Relaxed surfaces of Al2GaScO6 (Cm)

Miller indices refer to the conventional cell with roughly a = 12.3 Å, b = 3.0 Å, c = 5.7 Å, beta = 103.5°. A slab's termination, or an adsorbate's site, needn't be the most stable one. Unless it was free, the lattice is the bulk crystal's, which may come from another functional.

A (100) slab (6 Al, 3 Ga, 18 O and 3 Sc atoms), relaxed in r2SCAN with the first 10 atoms held:
30
Lattice="3.0345 0 0 0 5.8227 0 0 0 30.9333" pbc="T T F"
O 1.517 4.674 13.41
O 1.517 1.312 13.535
Al 0 0.183 13.564
Ga 1.517 2.999 14.222
O 0 3.069 15.242
O 0 0.049 15.486
Al 1.517 0.089 16.442
O 1.517 1.611 17.336
Sc 0 2.967 17.262
O 1.517 4.478 17.523
O 0 0.344 7.459
O 0 2.722 7.492
Al 1.517 1.526 7.776
Ga 0 4.451 8.181
O 1.517 4.472 9.231
O 1.517 1.496 9.61
Al 0 1.535 10.566
Sc 1.517 4.41 11.297
O 0 3.065 11.402
O 0 0.076 11.565
O 0 3.244 19.362
Al 1.517 4.592 19.55
O 0 5.718 19.463
Ga 0 1.571 20.188
O 1.517 1.62 21.194
O 1.517 4.484 21.438
Al 0 4.496 22.425
Sc 1.517 1.594 23.19
O 0 0.197 23.33
O 0 2.985 23.353

A (010) slab (14 Al, 7 Ga, 42 O and 7 Sc atoms), relaxed in r2SCAN:
70
Lattice="5.8227 0 0 -2.8413 11.9205 0 0 0 24.0035" pbc="T T F"
O 0.093 1.934 7.337
O 2.996 2.444 7.368
O 0.055 5.776 7.368
O 2.908 5.853 7.542
Sc 0.162 7.652 7.456
O 0.155 9.797 7.472
O 2.674 10.005 7.472
Al 4.367 1.463 7.73
Ga -1.49 10.381 7.725
Al 3.007 4.176 7.885
Sc 1.372 1.837 8.784
O -1.32 7.859 8.841
O 4.215 0.172 8.917
Ga 0.053 4.863 8.902
Al 2.978 6.927 8.905
O 1.505 7.996 8.926
Al 1.524 10.128 8.864
O -1.341 11.745 8.93
O 1.675 3.939 9.116
O 4.262 4.004 9.147
O 0.068 1.836 10.429
O 0.236 9.939 10.438
O 2.685 10.094 10.444
Al 4.332 1.023 10.514
O 2.913 2.1 10.497
O 0.115 5.837 10.483
O 2.947 6.052 10.501
Sc -0.033 7.839 10.468
Ga -1.441 10.78 10.492
Al 3.043 4.084 10.58
O 4.289 0.049 12.002
Sc 1.375 1.861 12.002
O 1.713 3.974 12.002
O 4.214 4.055 12.002
Ga 0.044 4.829 12.002
Al 2.932 7.023 12.002
O -1.379 7.952 12.002
O 1.484 8.11 12.002
Al 1.594 10.073 12.002
O -1.333 11.765 12.002
Al 3.043 4.084 13.423
Al 4.332 1.023 13.489
O 2.913 2.1 13.507
O 0.115 5.837 13.52
O 2.947 6.052 13.503
Sc -0.033 7.839 13.536
Ga -1.441 10.78 13.512
O 0.068 1.836 13.575
O 0.236 9.939 13.565
O 2.685 10.094 13.559
O 1.675 3.939 14.887
O 4.262 4.004 14.857
O 4.215 0.172 15.086
Ga 0.053 4.863 15.102
Al 2.978 6.927 15.099
O 1.505 7.996 15.077
Al 1.524 10.128 15.14
O -1.341 11.745 15.074
Sc 1.372 1.837 15.22
O -1.32 7.859 15.162
Al 3.007 4.176 16.119
Al 4.367 1.463 16.273
Ga -1.49 10.381 16.279
O 2.908 5.853 16.462
Sc 0.162 7.652 16.548
O 0.155 9.797 16.532
O 2.674 10.005 16.532
O 2.996 2.444 16.635
O 0.055 5.776 16.635
O 0.093 1.934 16.667

A (20-1) slab (6 Al, 3 Ga, 18 O and 3 Sc atoms), relaxed in r2SCAN with the first 10 atoms held:
30
Lattice="3.0345 0 0 1.5172 7.4097 0 0 0 27.9269" pbc="T T F"
Al 1.517 0.535 12.134
O 3.034 1.328 12.669
O 3.034 6.321 12.826
O 1.517 3.709 12.939
Al 3.034 2.794 13.919
Sc 1.517 5.575 13.962
O 1.517 2.147 14.844
O 3.034 4.468 15.021
O 1.517 7.14 15.244
Ga 1.517 0.592 15.793
O 3.034 5.032 7.724
Al 1.517 4.338 8.166
O 1.517 2.617 8.291
O 1.517 7.232 8.293
Al 3.034 6.476 9.017
Sc 3.034 1.592 9.152
O 1.517 5.311 9.829
O 1.517 0.467 10.354
O 3.034 3.098 10.607
Ga 1.517 3.951 11.101
Al 3.034 4.575 16.834
O 1.517 5.396 17.265
O 1.517 0.362 17.593
O 3.034 3.256 18.057
Al 1.517 6.822 18.557
Sc 1.517 1.948 19.018
O 3.034 6.048 19.379
O 3.034 0.895 19.639
Ga 3.034 4.333 19.821
O 1.517 3.563 20.44

A (40-1) slab (8 Al, 4 Ga, 24 O and 4 Sc atoms), relaxed in r2SCAN with the first 12 atoms held:
40
Lattice="3.0345 0 0 1.5172 11.8352 0 0 0 27.0866" pbc="T T F"
O 3.034 10.025 11.665
O 1.517 5.122 12.385
O 3.034 0.556 12.926
Al 3.034 3.894 12.923
O 3.034 7.565 13.315
Al 3.034 9.331 13.321
O 1.517 2.934 13.516
Ga 1.517 1.13 13.772
Sc 1.517 6.431 14.062
O 1.517 9.847 14.126
O 3.034 4.995 14.597
O 1.517 0.091 15.317
O 1.517 5.87 7.656
O 3.034 8.335 8.107
Sc 3.034 4.604 8.278
Al 1.517 7.516 8.253
O 1.517 3.356 8.82
O 1.517 10.2 9.499
Al 3.034 9.253 9.855
O 3.034 5.574 10.013
O 1.517 7.841 10.166
O 1.517 0.859 10.423
Al 1.517 2.589 10.418
Ga 1.517 6.134 10.854
Sc 1.517 11.517 11.017
O 3.034 3.103 11.237
Al 1.517 10.687 15.844
O 1.517 7.329 15.874
Al 3.034 4.3 16.231
O 3.034 9.713 16.403
Ga 3.034 7.957 16.716
O 3.034 2.652 16.881
O 1.517 4.883 16.966
Sc 1.517 1.043 17.243
O 1.517 11.698 17.442
O 3.034 6.964 18.28
Al 1.517 5.822 18.528
Ga 3.034 3.043 18.915
O 1.517 2.1 19.189
O 3.034 4.823 19.257
